Relaxed structures: Ti2Co7

In Ti2Co7, every Co atom was replaced by Al, Ru or Ir. Each began in the structure of Ti2Co7, and the atoms and the lattice relaxed within its symmetry.

Ti2Co7 (Fmmm), spin-polarized, relaxed in r2SCAN (doubtful):
{"group": "Fmmm", "cell": {"a": 4.444, "b": 8.277, "c": 11.731}, "sites": [["Co", "4a", 0, 0, 0], ["Co", "8e", 0.25, 0.25, 0], ["Co", "16m", 0, 0.1606, 0.1755], ["Ti", "8i", 0, 0, 0.3624]]}

Ti2Al7 (Fmmm), relaxed in PBEsol:
{"group": "Fmmm", "cell": {"a": 5.029, "b": 9.015, "c": 12.585}, "sites": [["Al", "4a", 0, 0, 0], ["Al", "8e", 0.25, 0.25, 0], ["Al", "16m", 0, 0.1503, 0.1807], ["Ti", "8i", 0, 0, 0.3805]]}

Ti2Ru7 (Fmmm), unstable to distortion according to a learned potential, relaxed in PBEsol:
{"group": "Fmmm", "cell": {"a": 4.638, "b": 8.974, "c": 12.39}, "sites": [["Ru", "4a", 0, 0, 0], ["Ru", "8e", 0.25, 0.25, 0], ["Ru", "16m", 0, 0.1495, 0.1823], ["Ti", "8i", 0, 0, 0.3738]]}

Ti2Ir7 (Fmmm), unstable to distortion according to a learned potential, relaxed in PBEsol:
{"group": "Fmmm", "cell": {"a": 4.788, "b": 9.11, "c": 12.361}, "sites": [["Ir", "4a", 0, 0, 0], ["Ir", "8e", 0.25, 0.25, 0], ["Ir", "16m", 0, 0.1459, 0.1826], ["Ti", "8i", 0, 0, 0.3717]]}

Ti2Ru7 (Fmmm), held on the lattice of Ti2Co7, relaxed in r2SCAN:
{"group": "Fmmm", "cell": {"a": 4.443, "b": 8.278, "c": 11.73}, "sites": [["Ru", "4a", 0, 0, 0], ["Ru", "8e", 0.25, 0.25, 0], ["Ru", "16m", 0, 0.149, 0.1831], ["Ti", "8i", 0, 0, 0.3766]]}

Ti2Ru7 (Fmmm), held on the lattice of Ti2Co7, relaxed in PBEsol:
{"group": "Fmmm", "cell": {"a": 4.385, "b": 8.112, "c": 11.578}, "sites": [["Ru", "4a", 0, 0, 0], ["Ru", "8e", 0.25, 0.25, 0], ["Ru", "16m", 0, 0.1489, 0.183], ["Ti", "8i", 0, 0, 0.3775]]}
